Relaxed structures: I4/mmm La2BiO2(101) on F-43m GaP(110)

5 cells of La2BiO2(101) on 7 of GaP(110), with [1-3-1] along [1-11]; the film is strained by −0.2% and −1.8% in the plane and +1.6% along its normal. The learned potential PET-MAD placed the film on the substrate, for up to three pairs of terminations. DFT then relaxed up to 6 Å on each side of the interface, with the rest of the substrate held and the rest of the film rigid, and the same atoms of each slab alone.

The interface (15 Bi, 70 Ga, 30 La, 30 O and 70 P atoms), relaxed in r2SCAN+rVV10:
215
Lattice="-7.6854 5.4344 0 -11.5282 -10.8689 0 0 0 43.2" pbc="T T F"
P -11.534 -9.667 6.946
P -15.377 -4.232 6.946
P -11.534 -4.232 6.946
P -7.692 -4.232 6.946
P -11.534 1.202 6.946
P -7.692 1.202 6.946
P -3.849 1.202 6.946
Ga -13.455 -8.53 7.546
Ga -9.613 -8.53 7.546
Ga -13.455 -3.096 7.546
Ga -9.613 -3.096 7.546
Ga -5.77 -3.096 7.546
Ga -9.613 2.338 7.546
Ga -5.77 2.338 7.546
Ga -15.371 -5.433 8.996
Ga -11.529 -5.433 8.996
Ga -7.686 -5.433 8.996
Ga -11.529 0.001 8.996
Ga -7.686 0.001 8.996
Ga -3.843 0.001 8.996
Ga -0.001 0.001 8.996
P -13.452 -6.791 9.082
P -9.609 -6.791 9.082
P -13.452 -1.357 9.082
P -9.609 -1.357 9.082
P -5.766 -1.357 9.082
P -1.923 -1.357 9.082
P -5.766 4.078 9.082
P -11.529 -9.533 10.973
Ga -13.448 -8.165 11.01
Ga -9.606 -8.165 11.01
P -15.371 -4.099 10.973
P -11.529 -4.099 10.973
P -7.686 -4.099 10.973
Ga -13.448 -2.731 11.01
Ga -9.606 -2.731 11.01
Ga -5.763 -2.731 11.01
P -11.529 1.336 10.973
P -7.686 1.336 10.973
P -3.843 1.336 10.973
Ga -9.606 2.704 11.01
Ga -5.763 2.704 11.01
P -13.45 -6.793 12.909
P -9.607 -6.793 12.909
Ga -15.371 -5.434 12.909
Ga -11.528 -5.434 12.909
Ga -7.685 -5.434 12.909
P -13.45 -1.359 12.909
P -9.607 -1.359 12.909
P -5.764 -1.359 12.909
P -1.921 -1.359 12.909
Ga -11.528 0 12.909
Ga -7.685 0 12.909
Ga -3.843 0 12.909
Ga 0 0 12.909
P -5.764 4.076 12.909
P -11.528 -9.51 14.83
Ga -13.45 -8.152 14.83
Ga -9.607 -8.152 14.83
P -15.371 -4.076 14.83
P -11.528 -4.076 14.83
P -7.685 -4.076 14.83
Ga -13.449 -2.717 14.83
Ga -9.607 -2.717 14.83
Ga -5.764 -2.717 14.83
P -11.528 1.359 14.83
P -7.685 1.359 14.83
P -3.843 1.359 14.83
Ga -9.607 2.717 14.83
Ga -5.764 2.717 14.83
P -13.45 -6.793 16.752
P -9.607 -6.793 16.752
Ga -15.371 -5.434 16.752
Ga -11.528 -5.434 16.752
Ga -7.685 -5.434 16.752
P -13.45 -1.359 16.752
P -9.607 -1.359 16.752
P -5.764 -1.359 16.752
P -1.921 -1.359 16.752
Ga -11.528 0 16.752
Ga -7.685 0 16.752
Ga -3.843 0 16.752
Ga 0 0 16.752
P -5.764 4.076 16.752
P -11.528 -9.51 18.673
Ga -13.45 -8.152 18.673
Ga -9.607 -8.152 18.673
P -15.371 -4.076 18.673
P -11.528 -4.076 18.673
P -7.685 -4.076 18.673
Ga -13.449 -2.717 18.673
Ga -9.607 -2.717 18.673
Ga -5.764 -2.717 18.673
P -11.528 1.359 18.673
P -7.685 1.359 18.673
P -3.843 1.359 18.673
Ga -9.607 2.717 18.673
Ga -5.764 2.717 18.673
P -1.921 -1.339 20.53
Ga -3.855 -0.026 20.522
P -17.269 -6.763 20.566
P -13.407 -6.776 20.62
Ga -19.188 -5.427 20.572
Ga -15.334 -5.405 20.637
Ga -11.498 -5.4 20.645
Ga -7.703 -5.429 20.628
P -9.637 -1.391 20.616
P -5.781 -1.373 20.558
Ga -11.575 -0.051 20.561
Ga -7.713 -0.029 20.587
P -9.599 -6.821 20.673
P -13.488 -1.411 20.665
P -3.8 1.489 22.333
Ga -9.625 2.576 22.297
Ga -5.834 2.663 22.403
P -11.447 -9.503 22.535
Ga -5.834 -2.676 22.514
P -11.618 1.348 22.467
P -7.715 1.297 22.488
Ga -13.363 -8.126 22.564
P -11.521 -4.094 22.65
P -7.728 -4.064 22.578
Ga -9.625 -2.647 22.634
Ga -9.522 -8.12 22.696
P -15.346 -4.144 22.665
Ga -13.458 -2.728 22.679
Ga -3.837 -0.27 23.73
Ga -7.661 4.928 23.899
Ga -11.544 -0.294 24.094
P -1.986 -1.527 24.198
P -5.865 -1.072 24.204
Ga -15.378 -5.837 24.37
Ga -11.523 -5.666 24.454
Ga -7.699 -5.419 24.51
P -5.782 3.713 24.497
P -9.519 -1.22 24.555
P -13.403 -7.093 24.663
P -13.475 -1.405 24.744
P -9.551 -6.929 24.764
Ga -7.716 0.5 24.794
O -7.662 -4.244 26.05
O -11.567 -4.708 26.146
O -15.518 -5.221 26.19
O -3.905 -2.848 26.526
La -9.808 -3.337 26.698
La -6.071 -2.44 26.717
O -7.88 4.275 26.694
La -13.728 -4.02 26.828
La -17.759 -5.117 26.963
La -2.436 -1.078 26.998
La -7.224 2.286 27.78
La -14.907 -7.513 27.885
La -11.101 -6.624 27.938
La -10.993 0.891 27.947
La -7.193 -5.771 28.004
O -13.32 -5.888 28.181
O -9.423 -5.055 28.208
O -5.616 -4.141 28.249
O -5.569 3.936 28.209
O -9.453 2.613 28.304
Bi -8.269 -1.156 29.137
Bi -4.958 -0.105 29.109
Bi -12.501 -9.697 29.213
Bi -11.957 -2.233 29.192
Bi -16.062 -3.294 29.302
O -15.071 -7.099 30.148
O -11.235 -6.049 30.16
O -7.379 -5.027 30.186
O -11.209 1.537 30.187
O -7.371 2.708 30.17
La -17.31 -6.523 30.629
La -13.462 -5.44 30.623
La -9.602 -4.407 30.589
La -5.767 -3.351 30.563
La -9.6 3.221 30.627
La -10.74 -7.774 31.841
La -14.583 -1.252 31.841
La -10.74 -0.165 31.841
La -6.897 0.921 31.841
La -3.055 2.008 31.841
O -12.981 -7.183 32.114
O -9.138 -6.097 32.114
O -12.981 0.425 32.114
O -9.138 1.512 32.114
O -5.296 2.599 32.114
Bi -15.802 -4.435 33.364
Bi -11.959 -3.348 33.364
Bi -8.117 -2.261 33.364
Bi -4.274 -1.174 33.364
Bi -0.431 -0.087 33.364
O -14.744 -8.284 34.107
O -10.902 -7.197 34.107
O -7.059 -6.11 34.107
O -10.902 0.411 34.107
O -7.059 1.498 34.107
La -13.154 -6.57 34.45
La -9.311 -5.483 34.45
La -5.468 -4.396 34.45
La -9.311 2.125 34.45
La -5.468 3.212 34.45
La -10.539 -8.517 35.998
La -14.382 -1.995 35.998
La -10.539 -0.908 35.998
La -6.696 0.179 35.998
La -2.854 1.265 35.998
O -12.747 -8.045 36.19
O -8.905 -6.958 36.19
O -12.747 -0.437 36.19
O -8.905 0.65 36.19
O -5.062 1.737 36.19
Bi -15.591 -5.196 36.29
Bi -11.748 -4.109 36.29
Bi -7.905 -3.022 36.29
Bi -4.063 -1.935 36.29
Bi -7.905 4.586 36.29

The strained slab of I4/mmm La2BiO2(101) alone (15 Bi, 30 La and 30 O atoms), relaxed in r2SCAN+rVV10:
75
Lattice="-7.6854 5.4344 0 -11.5282 -10.8689 0 0 0 23.04" pbc="T T F"
O -15.398 -5.999 6.588
O -11.562 -4.912 6.595
O -7.714 -3.841 6.597
O -3.866 -2.76 6.594
O -7.715 3.772 6.588
La -17.609 -5.536 7.031
La -13.767 -4.436 7.044
La -9.921 -3.358 7.042
La -6.077 -2.288 7.033
La -2.238 -1.201 7.032
La -14.928 -7.694 8.278
La -11.089 -6.608 8.282
La -7.24 -5.535 8.284
La -11.078 0.983 8.283
La -7.239 2.079 8.279
O -5.632 -3.869 8.55
O -5.636 3.75 8.546
O -13.327 -6.024 8.553
O -9.479 -4.947 8.552
O -9.475 2.658 8.55
Bi -12.297 -9.807 9.241
Bi -16.17 -3.297 9.247
Bi -4.599 -0.022 9.25
Bi -12.283 -2.2 9.258
Bi -8.417 -1.109 9.259
O -15.1 -7.088 10.476
O -11.259 -5.998 10.477
O -7.414 -4.917 10.477
O -11.255 1.607 10.478
O -7.415 2.696 10.477
La -17.34 -6.505 10.929
La -13.499 -5.412 10.932
La -9.655 -4.326 10.928
La -5.81 -3.244 10.925
La -9.653 3.276 10.928
La -10.756 -7.783 12.079
La -14.598 -1.262 12.079
La -10.756 -0.175 12.079
La -6.913 0.912 12.079
La -3.07 1.999 12.079
O -12.997 -7.193 12.352
O -9.154 -6.106 12.352
O -12.997 0.415 12.352
O -9.154 1.502 12.352
O -5.311 2.589 12.352
Bi -15.818 -4.444 13.602
Bi -11.975 -3.357 13.602
Bi -8.132 -2.27 13.602
Bi -4.29 -1.183 13.602
Bi -0.447 -0.096 13.602
O -14.76 -8.293 14.344
O -10.917 -7.206 14.344
O -7.075 -6.119 14.344
O -10.917 0.402 14.344
O -7.075 1.489 14.344
La -13.17 -6.579 14.688
La -9.327 -5.492 14.688
La -5.484 -4.406 14.688
La -9.327 2.116 14.688
La -5.484 3.203 14.688
La -10.555 -8.526 16.236
La -14.398 -2.005 16.236
La -10.555 -0.918 16.236
La -6.712 0.169 16.236
La -2.869 1.256 16.236
O -12.763 -8.055 16.428
O -8.92 -6.968 16.428
O -12.763 -0.446 16.428
O -8.92 0.641 16.428
O -5.078 1.727 16.428
Bi -15.607 -5.205 16.528
Bi -11.764 -4.118 16.528
Bi -7.921 -3.031 16.528
Bi -4.078 -1.944 16.528
Bi -7.921 4.577 16.528

The interface (15 Bi, 70 Ga, 30 La, 30 O and 70 P atoms), relaxed in r2SCAN+rVV10:
215
Lattice="-7.6854 5.4344 0 -11.5282 -10.8689 0 0 0 44.8" pbc="T T F"
P -11.534 -9.667 7.22
P -15.377 -4.232 7.22
P -11.534 -4.232 7.22
P -7.692 -4.232 7.22
P -11.534 1.202 7.22
P -7.692 1.202 7.22
P -3.849 1.202 7.22
Ga -13.455 -8.53 7.82
Ga -9.613 -8.53 7.82
Ga -13.455 -3.096 7.82
Ga -9.613 -3.096 7.82
Ga -5.77 -3.096 7.82
Ga -9.613 2.338 7.82
Ga -5.77 2.338 7.82
Ga -15.371 -5.433 9.269
Ga -11.529 -5.433 9.269
Ga -7.686 -5.433 9.269
Ga -11.529 0.001 9.269
Ga -7.686 0.001 9.269
Ga -3.843 0.001 9.269
Ga -0.001 0.001 9.269
P -13.452 -6.791 9.355
P -9.609 -6.791 9.355
P -13.452 -1.357 9.355
P -9.609 -1.357 9.355
P -5.766 -1.357 9.355
P -1.923 -1.357 9.355
P -5.766 4.078 9.355
P -11.529 -9.533 11.247
P -15.371 -4.099 11.247
P -11.529 -4.099 11.247
P -7.686 -4.099 11.247
P -11.529 1.336 11.247
P -7.686 1.336 11.247
P -3.843 1.336 11.247
Ga -13.448 -8.165 11.284
Ga -9.606 -8.165 11.284
Ga -13.448 -2.731 11.284
Ga -9.606 -2.731 11.284
Ga -5.763 -2.731 11.284
Ga -9.606 2.704 11.284
Ga -5.763 2.704 11.284
P -13.45 -6.793 13.183
P -9.607 -6.793 13.183
Ga -15.371 -5.434 13.183
Ga -11.528 -5.434 13.183
Ga -7.685 -5.434 13.183
P -13.45 -1.359 13.183
P -9.607 -1.359 13.183
P -5.764 -1.359 13.183
P -1.921 -1.359 13.183
Ga -11.528 0 13.183
Ga -7.685 0 13.183
Ga -3.843 0 13.183
Ga 0 0 13.183
P -5.764 4.076 13.183
P -11.528 -9.51 15.104
Ga -13.45 -8.152 15.104
Ga -9.607 -8.152 15.104
P -15.371 -4.076 15.104
P -11.528 -4.076 15.104
P -7.685 -4.076 15.104
Ga -13.449 -2.717 15.104
Ga -9.607 -2.717 15.104
Ga -5.764 -2.717 15.104
P -11.528 1.359 15.104
P -7.685 1.359 15.104
P -3.843 1.359 15.104
Ga -9.607 2.717 15.104
Ga -5.764 2.717 15.104
P -13.45 -6.793 17.025
P -9.607 -6.793 17.025
Ga -15.371 -5.434 17.025
Ga -11.528 -5.434 17.025
Ga -7.685 -5.434 17.025
P -13.45 -1.359 17.025
P -9.607 -1.359 17.025
P -5.764 -1.359 17.025
P -1.921 -1.359 17.025
Ga -11.528 0 17.025
Ga -7.685 0 17.025
Ga -3.843 0 17.025
Ga 0 0 17.025
P -5.764 4.076 17.025
P -11.528 -9.51 18.947
Ga -13.45 -8.152 18.947
Ga -9.607 -8.152 18.947
P -15.371 -4.076 18.947
P -11.528 -4.076 18.947
P -7.685 -4.076 18.947
Ga -13.449 -2.717 18.947
Ga -9.607 -2.717 18.947
Ga -5.764 -2.717 18.947
P -11.528 1.359 18.947
P -7.685 1.359 18.947
P -3.843 1.359 18.947
Ga -9.607 2.717 18.947
Ga -5.764 2.717 18.947
Ga -7.711 -0.031 20.838
Ga -3.856 -0.013 20.837
Ga -11.532 -10.859 20.858
P -17.288 -6.773 20.853
P -13.413 -6.792 20.863
P -9.589 -6.803 20.861
Ga -15.336 -5.443 20.861
Ga -11.494 -5.415 20.895
Ga -7.67 -5.438 20.868
P -13.451 -1.4 20.902
P -9.623 -1.395 20.915
P -5.78 -1.373 20.9
P -1.924 -1.36 20.872
Ga -11.546 -0.025 20.855
P -7.673 1.387 22.747
P -3.831 1.452 22.704
P -11.504 -9.454 22.764
Ga -13.42 -8.069 22.843
Ga -9.536 -8.135 22.809
P -15.344 -4.116 22.796
P -7.703 -4.136 22.819
P -11.567 1.4 22.783
Ga -9.619 2.694 22.784
Ga -5.774 2.768 22.788
P -11.516 -4.163 22.881
Ga -13.409 -2.771 22.866
Ga -9.622 -2.782 22.869
Ga -5.837 -2.731 22.852
Ga -3.902 -0.261 24.202
Ga -11.57 -0.314 24.337
Ga -7.697 -0.277 24.333
Ga -7.591 5.174 24.348
Ga -15.373 -5.685 24.528
Ga -7.706 -5.58 24.723
P -1.935 -1.36 24.729
P -9.55 -7.038 24.816
Ga -11.406 -5.612 24.805
P -13.461 -1.491 24.826
P -13.423 -6.94 24.91
P -9.617 -1.412 24.852
P -5.758 -1.426 24.917
P -5.762 3.879 24.857
Bi -7.637 -3.69 26.669
Bi -10.681 -4.344 27.119
La -13.625 -9.119 27.269
Bi -14.64 -5.367 27.436
Bi -2.651 -1.719 27.462
La -9.594 -8.452 27.634
O -4.342 1.645 27.623
Bi -7.324 4.6 27.62
O -11.78 -7.958 27.661
O -11.71 -0.517 27.727
O -7.866 0.338 27.74
O -7.835 -7.126 27.812
La -13.326 -2.146 27.855
La -9.562 -1.213 27.967
La -5.683 -0.127 27.981
La -12.18 -6.543 29.399
La -8.334 -5.564 29.421
La -12.199 0.987 29.364
La -8.325 1.891 29.442
La -4.618 3.132 29.39
O -13.87 -8.283 29.601
O -9.953 -7.271 29.735
O -13.745 -0.709 29.762
O -9.975 0.325 29.789
O -6.097 1.331 29.805
Bi -14.906 -4.481 30.554
Bi -18.798 -5.58 30.681
Bi -7.153 -2.311 30.709
Bi -3.384 -1.266 30.695
Bi -10.917 -3.351 30.788
O -12.052 -7.228 31.718
O -12.037 0.389 31.732
O -4.375 2.555 31.731
O -8.175 -6.185 31.758
O -8.18 1.415 31.79
La -13.663 -8.905 31.875
La -9.793 -7.849 31.967
La -13.599 -1.324 32.004
La -9.804 -0.271 32.055
La -5.939 0.798 32.074
La -16.366 -6.606 33.233
La -12.523 -5.519 33.233
La -8.68 -4.432 33.233
La -4.837 -3.345 33.233
La -8.68 3.176 33.233
O -14.12 -7.206 33.664
O -10.277 -6.119 33.664
O -6.434 -5.032 33.664
O -10.277 1.489 33.664
O -6.434 2.576 33.664
Bi -11.328 -9.845 35.007
Bi -15.171 -3.323 35.007
Bi -11.328 -2.236 35.007
Bi -7.486 -1.149 35.007
Bi -3.643 -0.063 35.007
O -16.2 -7.177 35.61
O -12.357 -6.09 35.61
O -8.515 -5.003 35.61
O -4.672 -3.917 35.61
O -8.515 2.605 35.61
La -13.96 -7.764 35.89
La -10.117 -6.677 35.89
La -6.275 -5.59 35.89
La -10.117 0.931 35.89
La -6.275 2.018 35.89
La -16.632 -5.653 37.177
La -12.79 -4.566 37.177
La -8.947 -3.48 37.177
La -5.104 -2.393 37.177
La -8.947 4.129 37.177
O -14.424 -6.112 37.593
O -10.581 -5.025 37.593
O -6.738 -3.939 37.593
O -10.581 2.583 37.593
O -6.738 3.67 37.593

The strained slab of I4/mmm La2BiO2(101) alone (15 Bi, 30 La and 30 O atoms), relaxed in r2SCAN+rVV10:
75
Lattice="-7.6854 5.4344 0 -11.5282 -10.8689 0 0 0 24" pbc="T T F"
Bi -14.496 -5.294 7.095
Bi -10.686 -4.205 7.101
Bi -6.854 -3.126 7.096
Bi -2.991 -2.052 7.08
Bi -6.817 4.475 7.086
O -11.667 -8.188 7.173
O -7.837 -7.084 7.165
O -11.684 -0.555 7.153
O -7.818 0.527 7.16
O -3.973 1.595 7.176
La -9.473 -1.011 7.335
La -9.462 -8.652 7.37
La -13.317 -2.111 7.359
La -5.612 0.043 7.377
La -1.769 1.116 7.388
La -12.075 -6.696 8.907
La -8.243 -5.602 8.909
La -12.086 0.926 8.9
La -8.23 2.011 8.896
La -4.383 3.09 8.9
O -9.824 0.264 9.249
O -13.659 -8.434 9.271
O -9.819 -7.349 9.268
O -13.668 -0.822 9.26
O -5.975 1.352 9.264
Bi -3.205 -1.265 10.045
Bi -18.574 -5.615 10.051
Bi -14.733 -4.526 10.061
Bi -10.89 -3.435 10.067
Bi -7.049 -2.347 10.061
O -11.903 -7.314 11.244
O -8.061 -6.225 11.24
O -11.907 0.303 11.234
O -8.064 1.39 11.234
O -4.218 2.472 11.239
La -13.498 -9.015 11.507
La -9.655 -7.93 11.504
La -13.498 -1.406 11.497
La -9.658 -0.315 11.486
La -5.815 0.771 11.498
La -16.241 -6.645 12.671
La -12.399 -5.558 12.671
La -8.556 -4.471 12.671
La -4.713 -3.384 12.671
La -8.556 3.137 12.671
O -13.996 -7.244 13.103
O -10.153 -6.158 13.103
O -6.31 -5.071 13.103
O -10.153 1.451 13.103
O -6.31 2.538 13.103
Bi -11.204 -9.883 14.446
Bi -15.047 -3.362 14.446
Bi -11.204 -2.275 14.446
Bi -7.362 -1.188 14.446
Bi -3.519 -0.101 14.446
O -16.076 -7.216 15.048
O -12.233 -6.129 15.048
O -8.391 -5.042 15.048
O -4.548 -3.955 15.048
O -8.391 2.566 15.048
La -13.836 -7.802 15.328
La -9.993 -6.715 15.328
La -6.151 -5.628 15.328
La -9.993 0.893 15.328
La -6.151 1.98 15.328
La -16.509 -5.692 16.615
La -12.666 -4.605 16.615
La -8.823 -3.518 16.615
La -4.98 -2.431 16.615
La -8.823 4.09 16.615
O -14.3 -6.151 17.031
O -10.457 -5.064 17.031
O -6.614 -3.977 17.031
O -10.457 2.544 17.031
O -6.614 3.631 17.031
